Relaxed point defects in BaSeTe (Cc)

Each is one defect in a periodic cell, named by the atoms that it adds and removes. Nearby atoms may have rearranged, and its site needn't be the most stable one. Unless it was free, the lattice is the bulk crystal's, which may come from another functional.

One Ba vacancy (Ba15Se16Te16, charge -2), relaxed in r2SCAN+rVV10:
47
Lattice="5.6626 0 8.5278 -4.5588 -10.1985 8.4359 4.5588 -10.1985 -8.4359" pbc="T T T"
Te 5.621 -10.756 -4.603
Se 3.684 -12.311 -3.769
Se 3.611 -6.884 -3.772
Ba 6.255 -8.349 -2.08
Te 3.666 -14.659 -0.236
Te 3.623 -9.579 -0.222
Te 3.625 -4.458 -0.161
Se 1.557 -18.408 0.177
Se 1.407 -3.103 0.245
Se 1.438 -13.365 0.29
Se 6.434 -10.811 0.264
Se 1.442 -8.199 0.315
Ba 3.958 -17.239 2.118
Ba -1.097 -9.613 2.143
Ba -1.123 -4.389 2.132
Ba 4.04 -12.12 2.158
Ba 4.169 -7.062 2.153
Te 6.864 -8.347 3.919
Te 1.438 -5.756 3.924
Te 1.394 -15.979 4.025
Te 6.534 -13.355 4.111
Te 1.45 -10.854 4.051
Se -0.83 -7.03 4.44
Se 4.225 -14.685 4.47
Se -0.847 -12.146 4.477
Se 4.387 -9.432 4.479
Se 4.264 -4.478 4.48
Ba 1.794 -8.237 6.335
Ba 1.726 -3.139 6.339
Ba 6.737 -15.955 6.44
Ba 1.69 -13.419 6.379
Ba 6.795 -10.767 6.382
Ba 6.747 -5.678 6.405
Te -0.821 -9.571 8.1
Te 4.24 -12.156 8.274
Te 4.139 -1.846 8.337
Te 4.242 -17.456 8.382
Te 4.23 -7.014 8.356
Se 2.058 -15.977 8.641
Se 2.015 -10.815 8.73
Se 1.977 -5.703 8.753
Ba 4.518 -14.802 10.635
Ba -0.697 -12.053 10.595
Te 1.94 -13.321 12.427
Te 1.898 -8.337 12.472
Se -0.396 -9.642 12.892
Ba 2.139 -10.777 14.929

One Ba vacancy (Ba15Se16Te16, charge -1, atomic moments summing to 0.6 μB), relaxed in r2SCAN+rVV10:
47
Lattice="5.6626 0 8.5278 -4.5588 -10.1985 8.4359 4.5588 -10.1985 -8.4359" pbc="T T T"
Te 5.616 -10.764 -4.593
Se 3.681 -12.305 -3.772
Se 3.624 -6.901 -3.802
Ba 6.244 -8.32 -2.117
Te 3.655 -14.651 -0.24
Te 3.638 -9.553 -0.212
Te 3.627 -4.464 -0.16
Se 1.518 -18.41 0.219
Se 1.405 -3.128 0.231
Se 1.447 -13.34 0.275
Se 6.485 -10.782 0.266
Se 1.451 -8.21 0.318
Ba 3.973 -17.228 2.132
Ba -1.099 -9.613 2.134
Ba 4.024 -12.099 2.176
Ba 4.169 -7.049 2.178
Ba -1.109 -4.419 2.153
Te 6.87 -8.365 3.898
Te 1.439 -5.774 3.939
Te 1.391 -15.958 4.005
Te 6.525 -13.362 4.095
Te 1.436 -10.851 4.056
Se 4.224 -14.684 4.478
Se -0.855 -12.149 4.476
Se 4.392 -9.438 4.478
Se -0.83 -7.035 4.467
Se 4.265 -4.481 4.493
Ba 1.789 -8.258 6.348
Ba 1.737 -3.144 6.292
Ba 6.742 -15.946 6.411
Ba 1.675 -13.413 6.373
Ba 6.796 -10.763 6.38
Ba 6.761 -5.707 6.4
Te -0.871 -9.563 8.122
Te 4.216 -12.143 8.266
Te 4.219 -7.005 8.346
Te 4.239 -17.488 8.403
Te 4.138 -1.84 8.381
Se 2.087 -16 8.652
Se 1.994 -10.808 8.736
Se 1.988 -5.666 8.741
Ba 4.525 -14.772 10.629
Ba -0.693 -12.068 10.604
Te 1.939 -13.339 12.424
Te 1.91 -8.339 12.479
Se -0.385 -9.626 12.887
Ba 2.149 -10.813 14.891

One Te vacancy (Ba16Se16Te15, charge -2), loosely relaxed in r2SCAN+rVV10:
47
Lattice="5.6626 0 8.5278 -4.5588 -10.1985 8.4359 4.5588 -10.1985 -8.4359" pbc="T T T"
Ba 3.517 -9.641 -6.278
Te 6.117 -10.826 -4.376
Se 3.625 -7.097 -4.013
Se 3.553 -12.072 -3.917
Ba 6.178 -8.326 -2.085
Te 3.521 -4.41 -0.215
Te 3.681 -14.677 -0.146
Se 1.548 -8.363 0.127
Se 1.464 -13.232 0.231
Se 6.329 -10.761 0.243
Se 1.465 -18.448 0.269
Se 1.328 -3.05 0.315
Ba -1.045 -14.711 2.145
Ba 3.92 -7.093 2.082
Ba 4.111 -17.255 2.169
Ba 4.009 -12.185 2.24
Ba -0.996 -9.625 2.167
Te 6.613 -8.217 3.962
Te 1.48 -5.721 3.977
Te 1.541 -15.938 4.055
Te 1.502 -10.807 4.114
Te 6.637 -13.283 4.163
Se -0.931 -12.165 4.438
Se 4.187 -9.557 4.359
Se 4.157 -4.561 4.404
Se 4.128 -14.673 4.466
Se -0.964 -7.044 4.474
Ba 1.634 -3.238 6.325
Ba 6.773 -15.868 6.429
Ba 1.636 -13.378 6.374
Ba 6.749 -10.646 6.425
Ba 1.795 -8.2 6.397
Ba 6.781 -5.767 6.357
Te -0.881 -9.599 8.182
Te 4.164 -17.27 8.272
Te 4.206 -12.151 8.264
Te 4.047 -1.865 8.29
Te 4.491 -7.123 8.418
Se 1.922 -15.954 8.706
Se 2.018 -5.753 8.652
Se 2.003 -10.773 8.763
Ba -0.506 -12.149 10.622
Ba 4.491 -4.517 10.68
Te 2.054 -13.388 12.517
Te 2.112 -8.239 12.543
Se -0.434 -9.567 12.906
Ba 2.181 -10.809 14.821

One Te vacancy (Ba16Se16Te15, charge -4), loosely relaxed in r2SCAN+rVV10:
47
Lattice="5.6626 0 8.5278 -4.5588 -10.1985 8.4359 4.5588 -10.1985 -8.4359" pbc="T T T"
Ba 3.493 -9.559 -6.264
Te 6.079 -10.745 -4.375
Se 3.561 -12.078 -4.003
Se 3.502 -7.061 -3.957
Ba 1.168 -15.873 -2.12
Ba 1.122 -10.692 -2.067
Ba 6.35 -8.27 -2.016
Ba 1.196 -5.64 -2.033
Te 3.765 -14.701 -0.171
Te 3.753 -4.528 -0.078
Se 1.306 -18.452 0.103
Se 5.994 -10.672 0.14
Se 1.009 -3.018 0.136
Se 1.479 -13.307 0.199
Se 1.523 -8.404 0.192
Ba 4.067 -17.311 2.069
Ba 3.956 -7.186 2.148
Ba -1.048 -14.743 2.178
Ba 4.014 -12.192 2.23
Ba -1.029 -9.669 2.161
Te 1.624 -15.934 4.03
Te 1.43 -5.67 3.97
Te 1.469 -10.861 4.134
Te 6.66 -8.177 4.136
Te 6.669 -13.27 4.157
Se 4.058 -14.741 4.416
Se 4.125 -9.622 4.408
Se -0.919 -12.21 4.466
Se -0.808 -7.038 4.47
Se 4.234 -4.543 4.477
Ba 1.695 -13.407 6.427
Ba 1.831 -8.232 6.402
Ba 1.68 -3.11 6.373
Te -0.767 -9.623 8.166
Te 4.38 -17.241 8.343
Te 4.299 -12.196 8.324
Te 4.524 -7.15 8.419
Te 4.084 -1.775 8.393
Se 1.641 -15.937 8.632
Se 2.037 -5.766 8.608
Se 1.953 -10.838 8.665
Ba -0.643 -12.122 10.548
Ba 4.463 -4.47 10.614
Te 1.943 -13.382 12.46
Te 2.073 -8.228 12.485
Se -0.292 -9.542 12.863
Ba 2.223 -10.804 14.865

One Te vacancy (Ba16Se16Te15, charge -1, atomic moments summing to 0.6 μB), loosely relaxed in r2SCAN+rVV10:
47
Lattice="5.6626 0 8.5278 -4.5588 -10.1985 8.4359 4.5588 -10.1985 -8.4359" pbc="T T T"
Ba 3.506 -9.632 -6.294
Te 6.09 -10.825 -4.391
Se 3.65 -7.104 -3.974
Se 3.585 -12.069 -3.883
Ba 6.187 -8.327 -2.066
Te 3.687 -14.67 -0.15
Te 3.53 -4.409 -0.207
Se 1.542 -8.358 0.135
Se 1.465 -13.234 0.231
Se 6.329 -10.764 0.238
Se 1.463 -18.449 0.261
Se 1.33 -3.058 0.309
Ba 4.094 -17.244 2.148
Ba -1.055 -14.704 2.122
Ba -1.014 -9.62 2.14
Ba 3.907 -7.096 2.066
Ba 4.007 -12.175 2.215
Te 6.583 -8.22 3.949
Te 1.43 -5.727 3.946
Te 1.506 -15.946 4.037
Te 6.622 -13.286 4.137
Te 1.46 -10.826 4.084
Se 4.226 -9.56 4.391
Se 4.195 -4.566 4.437
Se 4.158 -14.664 4.488
Se -0.896 -12.173 4.474
Se -0.931 -7.054 4.519
Ba 1.648 -3.243 6.335
Ba 6.775 -15.862 6.443
Ba 1.65 -13.39 6.39
Ba 6.766 -10.647 6.447
Ba 1.807 -8.21 6.403
Ba 6.793 -5.765 6.378
Te -0.878 -9.589 8.177
Te 4.168 -17.266 8.275
Te 4.209 -12.146 8.262
Te 4.051 -1.858 8.292
Te 4.494 -7.119 8.412
Se 2.016 -5.756 8.643
Se 1.925 -15.958 8.712
Se 2 -10.777 8.755
Ba -0.524 -12.131 10.599
Ba 4.471 -4.508 10.649
Te 2.01 -13.399 12.489
Te 2.09 -8.236 12.518
Se -0.402 -9.559 12.939
Ba 2.187 -10.811 14.834

One Se vacancy (Ba16Se15Te16, charge -2), loosely relaxed in r2SCAN+rVV10:
47
Lattice="5.6626 0 8.5278 -4.5588 -10.1985 8.4359 4.5588 -10.1985 -8.4359" pbc="T T T"
Te 5.868 -10.792 -4.431
Se 3.697 -12.188 -3.859
Se 3.738 -7.082 -3.925
Ba 1.274 -15.874 -2.128
Ba 1.14 -10.804 -1.971
Ba 6.522 -8.248 -1.99
Ba 1.326 -5.619 -2.045
Te 3.83 -9.544 -0.2
Te 3.763 -14.663 -0.135
Te 4.078 -4.582 -0.105
Se 1.425 -13.377 0.221
Se 6.32 -10.77 0.235
Se 1.313 -8.209 0.198
Se 1.182 -3.147 0.168
Ba 3.934 -12.077 2.141
Ba 4.139 -17.202 2.187
Ba 3.926 -7.08 2.17
Ba 8.828 -9.641 2.285
Te 1.404 -15.992 3.942
Te 6.518 -13.297 4.044
Te 1.318 -10.781 3.977
Te 1.442 -5.663 4.049
Te 6.396 -8.249 4.204
Se -0.867 -12.231 4.391
Se -0.82 -7.005 4.437
Se 4.298 -14.667 4.521
Se 4.174 -9.617 4.639
Se 4.28 -4.506 4.577
Ba 1.761 -13.368 6.28
Ba -3.375 -10.89 6.267
Ba 1.811 -3.092 6.448
Ba 1.527 -8.265 6.488
Te 4.334 -7.026 8.215
Te 4.801 -17.566 8.319
Te -1.283 -9.244 8.307
Te 4.142 -12.113 8.352
Te 4.456 -1.957 8.4
Se 1.942 -16.01 8.568
Se 1.806 -10.779 8.581
Se 1.97 -5.682 8.677
Ba -0.72 -12.013 10.387
Ba 4.494 -14.863 10.474
Ba 4.478 -9.549 10.555
Ba 4.509 -4.547 10.627
Te 1.897 -13.388 12.307
Te 1.99 -8.299 12.55
Se -0.256 -9.649 12.892

One Se vacancy (Ba16Se15Te16, charge -4), relaxed in r2SCAN+rVV10:
47
Lattice="5.6626 0 8.5278 -4.5588 -10.1985 8.4359 4.5588 -10.1985 -8.4359" pbc="T T T"
Te 6.111 -10.738 -4.35
Se 3.604 -7.088 -3.994
Se 3.449 -12.204 -3.94
Ba 1.295 -5.606 -2.096
Ba 1.108 -10.798 -1.965
Ba 6.483 -8.233 -1.937
Te 3.725 -14.732 -0.151
Te 3.797 -9.57 -0.143
Te 4.056 -4.602 -0.129
Se 1.194 -3.133 0.128
Se 1.434 -13.389 0.245
Se 1.335 -8.191 0.201
Se 6.341 -10.79 0.289
Ba -1.09 -4.553 2.12
Ba 4.186 -17.279 2.243
Ba 3.989 -12.156 2.192
Ba 3.948 -7.064 2.217
Ba 8.927 -9.691 2.379
Te 1.496 -15.993 4.038
Te 1.373 -10.764 3.962
Te 6.667 -13.266 4.094
Te 1.518 -5.62 4.095
Te 6.457 -8.26 4.217
Se -0.919 -6.991 4.35
Se 4.069 -14.721 4.401
Se -0.857 -12.183 4.385
Se 4.295 -4.401 4.462
Se 4.159 -9.624 4.588
Ba 6.822 -15.821 6.336
Ba 1.752 -13.344 6.274
Ba 1.515 -8.241 6.411
Ba 1.752 -3.083 6.423
Te 4.298 -7.022 8.193
Te -1.197 -9.334 8.286
Te 4.838 -17.62 8.353
Te 4.144 -12.148 8.376
Te 4.417 -1.963 8.389
Se 1.916 -15.981 8.61
Se 1.776 -10.772 8.554
Se 1.974 -5.684 8.685
Ba -0.677 -12.077 10.431
Ba 4.558 -14.893 10.537
Ba 4.491 -9.549 10.563
Te 2.019 -13.31 12.336
Te 2.157 -8.234 12.578
Se -0.514 -9.675 12.814
Ba 2.208 -10.815 14.769

One interstitial Ba atom (Ba17Se16Te16, charge +2), loosely relaxed in r2SCAN+rVV10:
49
Lattice="5.6626 0 8.5278 -4.5588 -10.1985 8.4359 4.5588 -10.1985 -8.4359" pbc="T T T"
Ba 3.502 -9.679 -6.392
Te 6 -10.937 -4.514
Se 3.475 -7.253 -3.865
Se 3.667 -12.028 -3.827
Ba 1.238 -16.171 -2.146
Ba 6.12 -8.481 -2.071
Se 1.402 -13.42 -0.691
Te 3.666 -4.458 -0.439
Te 3.703 -14.473 -0.079
Te 3.49 -9.598 -0.059
Se 6.789 -10.862 0.085
Se 1.446 -18.427 0.34
Se 1.324 -8.187 0.344
Se 1.517 -3.161 0.332
Ba 3.817 -6.87 2.098
Ba -1.17 -9.561 2.2
Ba -1.051 -4.425 2.188
Ba 3.901 -17.141 2.295
Ba 1.484 -13.32 2.367
Ba 4.744 -11.565 2.402
Te 6.454 -8.24 3.848
Te 1.556 -10.53 4.129
Te 1.324 -5.774 4.139
Te 1.147 -16.09 4.154
Te 6.649 -13.466 4.176
Se 4.138 -14.401 4.308
Se -0.62 -12.056 4.543
Se -0.877 -7.136 4.494
Se 4.27 -4.514 4.545
Se 4.186 -9.322 4.724
Ba -3.239 -10.755 6.408
Ba 6.731 -10.625 6.39
Ba 1.747 -3.19 6.399
Ba 1.881 -13.297 6.49
Ba 6.641 -5.768 6.508
Ba 1.572 -8.141 6.612
Te 4.146 -17.315 8.127
Te 4.443 -2.055 8.194
Te 4.108 -6.977 8.434
Se 1.831 -16.061 8.488
Te -0.86 -9.538 8.485
Te 4.418 -12.325 8.617
Se 2.123 -10.951 8.814
Se 1.977 -5.57 8.983
Ba -0.475 -12.23 10.596
Ba 3.852 -15.227 10.792
Te 1.783 -8.426 12.444
Te 1.925 -13.318 12.724
Se -0.385 -9.77 13.068

One interstitial Te atom (Ba16Se16Te17, charge +2), relaxed in r2SCAN+rVV10:
49
Lattice="5.6626 0 8.5278 -4.5588 -10.1985 8.4359 4.5588 -10.1985 -8.4359" pbc="T T T"
Te 5.864 -10.765 -4.365
Se 3.865 -6.883 -4.291
Se 3.695 -12.192 -3.976
Ba 6.359 -8.088 -2.197
Ba 1.21 -15.989 -2.004
Ba 1.342 -10.917 -2
Te 2.854 -6.995 -1.561
Te 3.679 -14.64 -0.173
Te 3.558 -4.627 -0.239
Te 4.266 -9.934 -0.079
Se 1.378 -3.127 0.236
Se 1.457 -13.332 0.279
Se 1.411 -18.47 0.384
Se 1.798 -8.555 0.396
Se 6.523 -11.329 0.581
Ba 4.08 -17.221 2.072
Ba 8.981 -9.676 2.212
Ba 4.195 -7.152 2.209
Ba 3.851 -12.328 2.397
Te 1.564 -15.742 3.875
Te 1.406 -5.868 3.856
Se 4.071 -4.208 3.983
Te 1.29 -10.874 4.089
Te 6.457 -13.457 4.185
Te 6.536 -8.214 4.373
Se -0.822 -7.092 4.527
Se -0.915 -12.225 4.576
Se 4.361 -9.644 4.609
Se 4.28 -14.839 4.719
Ba 1.628 -3.217 6.278
Ba 1.702 -13.403 6.438
Ba 1.8 -8.258 6.351
Ba 5.855 -5.026 6.411
Te -0.927 -9.451 8.048
Te 4.221 -12.053 8.202
Te 4.358 -2.071 8.195
Te 4.271 -17.31 8.343
Te 4.287 -7.164 8.459
Se 1.957 -10.787 8.632
Se 2.034 -15.95 8.704
Se 2.086 -5.737 8.655
Ba -0.671 -11.809 10.498
Ba 4.541 -14.595 10.553
Ba 4.428 -9.709 10.731
Ba 4.447 -4.519 10.735
Te 1.899 -13.183 12.221
Te 1.967 -8.202 12.49
Se -0.306 -9.5 12.911
Ba 2.207 -10.725 14.785

One interstitial Te atom (Ba16Se16Te17, charge +4), relaxed in r2SCAN+rVV10:
49
Lattice="5.6626 0 8.5278 -4.5588 -10.1985 8.4359 4.5588 -10.1985 -8.4359" pbc="T T T"
Ba 3.495 -9.769 -6.324
Te 5.944 -10.935 -4.367
Se 3.691 -12.201 -3.977
Se 3.726 -7.067 -3.978
Ba 1.259 -10.9 -2.067
Ba 1.145 -15.999 -1.947
Te 3.729 -7.168 -0.997
Te 4.468 -10.039 -0.358
Te 3.219 -4.279 -0.338
Te 3.579 -14.573 -0.125
Se 1.513 -8.086 -0.124
Se 1.39 -13.2 0.348
Se 1.421 -18.517 0.38
Se 1.121 -2.851 0.424
Se 6.553 -11.288 0.556
Ba 4.018 -17.193 2.098
Ba 3.829 -12.249 2.423
Ba 4.055 -7.114 2.406
Te 1.282 -5.799 3.779
Te 1.366 -15.895 4.016
Te 1.334 -10.737 4.073
Te 6.618 -8.345 4.14
Te 6.322 -13.515 4.245
Se 4.138 -4.36 4.257
Se -0.879 -12.095 4.468
Se 4.346 -9.606 4.596
Se -0.857 -7.075 4.577
Se 4.115 -14.852 4.738
Ba 2.256 -18.495 6.086
Ba 6.382 -5.55 6.209
Ba 1.589 -3.372 6.284
Ba 1.571 -13.316 6.418
Ba 1.752 -8.184 6.385
Te -0.886 -9.501 8.129
Te 4.328 -2.069 8.054
Te 4.172 -12.089 8.194
Te 4.24 -6.931 8.378
Te 4.205 -17.253 8.512
Se 1.834 -16.105 8.542
Se 1.97 -10.728 8.703
Se 1.921 -5.707 8.7
Ba -0.577 -11.982 10.501
Ba 4.509 -14.553 10.633
Ba 4.508 -9.586 10.616
Ba 4.276 -4.475 10.726
Te 1.882 -13.268 12.371
Te 2.078 -8.104 12.417
Se -0.097 -9.585 12.709
Ba 2.306 -10.689 14.729

One interstitial Te atom (Ba16Se16Te17, charge -2), loosely relaxed in r2SCAN+rVV10:
49
Lattice="5.6626 0 8.5278 -4.5588 -10.1985 8.4359 4.5588 -10.1985 -8.4359" pbc="T T T"
Te 6.13 -10.535 -4.43
Se 3.563 -12.018 -3.991
Se 3.526 -7.018 -3.938
Ba 1.183 -15.938 -2.064
Ba 1.209 -5.582 -2.115
Ba 1.169 -10.654 -2.003
Ba 6.157 -8.156 -1.929
Te 3.755 -4.479 -0.15
Te 3.712 -14.473 -0.098
Te 3.693 -9.617 -0.025
Se 1.072 -18.493 0.082
Se 1.087 -13.301 0.241
Se 1.325 -3.151 0.201
Se 6.546 -10.738 0.302
Se 1.502 -8.209 0.466
Te 5.626 -15.482 1.735
Ba -1.081 -4.45 2.129
Ba 4.263 -12.097 2.347
Ba 9.036 -9.564 2.258
Ba 4.004 -6.948 2.254
Ba 3.36 -17.836 2.396
Te 1.419 -10.906 3.941
Te 1.359 -15.851 4.122
Te 1.429 -5.622 4.061
Se 4.062 -14.869 4.164
Te 6.505 -8.21 4.155
Te 6.823 -13.241 4.386
Se -0.859 -12.19 4.433
Se -0.9 -7.028 4.401
Se 4.211 -9.586 4.492
Se 4.209 -4.389 4.522
Ba 1.737 -8.354 6.241
Ba 1.681 -2.867 6.249
Ba -3.373 -10.81 6.34
Ba 1.718 -13.322 6.418
Se 2.42 -5.646 7.857
Te 4.359 -12.169 8.239
Te -0.715 -9.641 8.169
Te 4.486 -7.204 8.192
Te 4.279 -17.225 8.314
Te 4.265 -1.908 8.324
Se 1.803 -15.829 8.739
Se 1.677 -10.777 8.662
Ba -0.67 -12.155 10.586
Ba 4.436 -14.722 10.662
Ba 4.467 -9.663 10.665
Te 1.929 -13.277 12.469
Te 2.011 -8.214 12.489
Se -0.34 -9.642 13.065

One interstitial Te atom (Ba16Se16Te17, charge -4), loosely relaxed in r2SCAN+rVV10:
49
Lattice="5.6626 0 8.5278 -4.5588 -10.1985 8.4359 4.5588 -10.1985 -8.4359" pbc="T T T"
Ba 3.502 -9.748 -6.294
Te 6.126 -10.726 -4.351
Se 3.542 -12.22 -4.091
Se 3.45 -7.123 -4.027
Ba 1.231 -10.736 -2.206
Ba 6.42 -8.022 -2.166
Ba 1.482 -15.925 -2.014
Te 3.818 -9.39 -0.409
Te 3.669 -4.528 -0.228
Te 3.872 -14.584 -0.045
Se 1.202 -18.513 0.074
Se 1.137 -13.178 0.104
Se 6.613 -10.738 0.066
Se 1.354 -8.252 0.062
Se 1.392 -3.181 0.132
Ba 3.861 -17.488 1.981
Ba 4.094 -11.756 1.989
Ba 3.919 -7.068 2.138
Te 1.217 -15.968 3.693
Te 3.837 -14.578 3.773
Te 6.656 -13.315 4.001
Te 1.413 -10.792 4.037
Te 6.562 -8.262 3.961
Te 1.433 -5.647 3.955
Se -0.872 -7.042 4.304
Se -0.927 -12.093 4.394
Se 4.137 -9.549 4.433
Se 4.194 -4.495 4.444
Se 4.042 -15.732 6.138
Ba 1.75 -8.202 6.336
Ba 1.673 -3.133 6.316
Ba 1.713 -13.427 6.364
Ba 6.769 -5.718 6.358
Te 4.369 -12.048 8.133
Te -0.765 -9.723 8.102
Te 4.318 -7.092 8.248
Te 4.278 -1.957 8.167
Se 1.696 -10.844 8.584
Se 1.734 -5.698 8.596
Te 4.178 -17.238 8.661
Se 1.834 -15.86 8.989
Ba -0.648 -12.173 10.547
Ba 4.492 -4.554 10.525
Ba 4.406 -14.46 10.567
Ba 4.52 -9.605 10.576
Te 2.039 -8.128 12.416
Te 1.893 -13.3 12.53
Se -0.378 -9.564 12.803
Ba 2.226 -10.705 14.746

One interstitial Te atom (Ba16Se16Te17, charge +3, atomic moments summing to 0.6 μB), relaxed in r2SCAN+rVV10:
49
Lattice="5.6626 0 8.5278 -4.5588 -10.1985 8.4359 4.5588 -10.1985 -8.4359" pbc="T T T"
Ba 3.677 -9.481 -6.159
Te 6.083 -10.876 -4.315
Se 3.847 -6.846 -3.988
Se 3.782 -12.037 -3.89
Ba 1.161 -15.86 -1.916
Te 3.31 -8.229 -1.13
Te 4.638 -10.692 -0.671
Te 3.313 -4.488 -0.189
Te 3.645 -14.418 -0.101
Se 1.343 -13.205 0.241
Se 1.542 -18.412 0.295
Se 1.206 -2.985 0.302
Se 1.458 -8.448 0.596
Se 6.554 -11.008 1.087
Ba 4.165 -17.188 1.981
Ba 4.13 -6.998 2.1
Ba 3.674 -12.22 2.473
Te 1.472 -15.76 3.727
Te 1.341 -5.758 3.809
Te 1.099 -10.781 4.144
Te 6.6 -8.198 4.082
Te 6.387 -13.411 4.197
Se 4.142 -4.441 4.306
Se 4.332 -9.496 4.357
Se 4.202 -14.812 4.63
Se -1.079 -12.146 4.56
Se -0.763 -7.055 4.587
Ba 2.129 -18.223 6.04
Ba 6.527 -5.504 6.285
Ba 1.715 -3.359 6.302
Ba 1.438 -13.464 6.374
Ba 1.906 -8.208 6.351
Ba 6.681 -10.736 6.451
Te -0.848 -9.507 8.006
Te 4.065 -12.159 8.079
Te 4.256 -17.258 8.416
Te 4.096 -1.84 8.351
Te 4.396 -7.042 8.465
Se 1.976 -15.972 8.576
Se 1.874 -10.793 8.612
Se 2.069 -5.764 8.586
Ba -0.684 -12.019 10.387
Ba 4.391 -14.558 10.58
Ba 4.318 -9.778 10.575
Ba 4.354 -4.43 10.688
Te 1.768 -13.197 12.404
Te 2.122 -8.054 12.501
Se -0.101 -9.476 12.713
Ba 2.115 -10.658 14.891

One interstitial Se atom (Ba16Se17Te16, charge +2), loosely relaxed in r2SCAN+rVV10:
49
Lattice="5.6626 0 8.5278 -4.5588 -10.1985 8.4359 4.5588 -10.1985 -8.4359" pbc="T T T"
Te 5.833 -10.981 -4.421
Se 3.764 -7.019 -4.036
Se 3.608 -12.273 -3.893
Ba 1.649 -15.575 -2.329
Ba 6.092 -8.392 -2.149
Ba 1.266 -5.72 -2.083
Te 3.545 -9.515 -0.226
Te 3.795 -4.478 -0.173
Te 3.783 -14.711 0.056
Se 1.508 -13.369 0.213
Se 0.396 -17.308 0.288
Se 6.513 -10.72 0.265
Se 1.536 -3.216 0.263
Se 1.378 -8.169 0.38
Ba -0.993 -14.718 2.037
Ba -1.034 -4.515 2.038
Ba 3.897 -11.989 2.133
Ba 4.162 -17.422 2.204
Ba 3.975 -7.042 2.178
Ba 8.867 -9.616 2.325
Te 6.492 -13.269 3.865
Te 1.5 -15.996 3.966
Te 1.312 -10.798 4.006
Te 1.507 -5.624 4.009
Te 6.414 -8.269 4.155
Se 4.336 -14.681 4.447
Se -0.856 -12.232 4.443
Se -0.705 -7.014 4.392
Se 4.196 -9.61 4.561
Se 4.32 -4.545 4.617
Ba 1.7 -13.333 6.294
Ba 1.763 -8.194 6.33
Ba 6.705 -10.833 6.453
Ba 1.734 -3.224 6.493
Te 4.14 -16.572 7.169
Te -0.725 -9.805 8.109
Te 4.313 -7.085 8.223
Te 4.162 -12.123 8.317
Te 4.182 -1.864 8.365
Se 2.119 -16.007 8.626
Se 1.969 -10.744 8.789
Se 2.076 -5.797 8.79
Se -2.924 -9.231 9.342
Ba -0.583 -12.204 10.692
Ba 4.447 -9.538 10.692
Te 1.998 -13.507 12.385
Te 1.949 -8.299 12.82
Se -0.292 -9.662 13.056
Ba 2.248 -11.056 14.843

One interstitial Se atom (Ba16Se17Te16, charge -2), loosely relaxed in r2SCAN+rVV10:
49
Lattice="5.6626 0 8.5278 -4.5588 -10.1985 8.4359 4.5588 -10.1985 -8.4359" pbc="T T T"
Te 5.913 -10.806 -4.391
Se 3.534 -6.983 -3.998
Se 3.663 -12.118 -3.855
Ba 6.306 -8.102 -2.176
Ba 1.156 -5.686 -2.076
Ba 1.091 -10.618 -2.02
Ba 1.451 -15.992 -1.923
Te 3.753 -9.415 -0.321
Te 3.713 -4.491 -0.163
Se 1.176 -18.646 0.049
Te 3.793 -14.697 0.069
Se 1.077 -13.234 0.102
Se 6.545 -10.732 0.178
Se 1.321 -3.223 0.218
Se 1.453 -8.198 0.257
Ba 4.039 -11.807 2.084
Ba 4.062 -6.981 2.138
Ba 9.064 -9.56 2.205
Se 3.875 -14.811 3.014
Te 1.452 -15.95 3.675
Te 1.384 -5.661 3.934
Te 1.337 -10.843 3.999
Te 6.581 -8.198 4.088
Te 6.599 -13.21 4.272
Se -0.926 -12.23 4.351
Se 4.159 -9.49 4.409
Se -0.813 -7.057 4.425
Se 4.163 -4.528 4.558
Se 4.569 -14.445 5.385
Ba 1.806 -8.234 6.314
Ba 1.61 -13.295 6.379
Ba 1.656 -3.191 6.44
Te -0.751 -9.833 7.921
Te 4.41 -17.326 8.233
Te 4.293 -12.089 8.299
Te 4.306 -7.066 8.309
Te 4.206 -1.948 8.332
Se 1.876 -15.877 8.524
Se 1.826 -5.801 8.6
Se 1.651 -10.792 8.677
Ba -0.655 -7.552 10.335
Ba 4.399 -14.738 10.523
Ba -0.741 -12.163 10.549
Ba 4.455 -9.59 10.641
Ba 4.414 -4.536 10.622
Te 1.829 -13.427 12.401
Te 1.9 -8.196 12.543
Se -0.29 -9.64 12.932
Ba 2.189 -10.948 14.789

One interstitial Se atom (Ba16Se17Te16, charge -4), loosely relaxed in r2SCAN+rVV10:
49
Lattice="5.6626 0 8.5278 -4.5588 -10.1985 8.4359 4.5588 -10.1985 -8.4359" pbc="T T T"
Te 5.947 -10.779 -4.577
Se 3.722 -12.121 -4.022
Se 3.576 -7.1 -4.028
Ba 1.226 -15.951 -2.101
Ba 1.181 -5.683 -2.063
Ba 6.351 -8.405 -2.034
Te 4.129 -14.807 -0.47
Se 1.716 -13.269 -0.359
Te 3.833 -4.517 -0.252
Te 3.834 -9.678 -0.178
Se 1.429 -18.499 0.217
Se 6.276 -10.864 0.193
Se 1.238 -8.262 0.208
Se 1.259 -3.187 0.207
Se 1.526 -14.648 1.965
Ba 3.872 -12.322 2.085
Ba 8.977 -9.615 2.124
Ba 3.889 -7.089 2.123
Ba 3.819 -17.057 2.153
Ba -1.111 -9.663 2.213
Ba -1.138 -4.567 2.151
Te 6.555 -13.288 4.037
Te 6.595 -8.124 4.004
Te 1.532 -10.793 4.073
Te 1.401 -5.766 4.119
Te 1.453 -15.917 4.389
Se 3.992 -9.63 4.379
Se -0.97 -7.131 4.428
Se 4.07 -4.586 4.364
Se -1.142 -12.18 4.452
Se 4.334 -14.645 4.587
Ba 1.934 -3.034 6.245
Ba 6.808 -10.629 6.321
Ba 1.806 -13.237 6.437
Ba -3.342 -10.713 6.399
Ba 1.719 -8.273 6.451
Te 4.316 -17.282 8.235
Te 4.396 -7.132 8.322
Te 4.445 -2.036 8.347
Te 4.489 -12.247 8.389
Te -0.775 -9.582 8.397
Se 1.803 -15.988 8.529
Se 2.126 -10.938 8.786
Se 1.908 -5.826 8.805
Ba -0.507 -12.247 10.587
Ba 4.093 -14.917 10.741
Te 1.857 -8.283 12.454
Te 1.982 -13.275 12.711
Se -0.351 -9.688 12.899
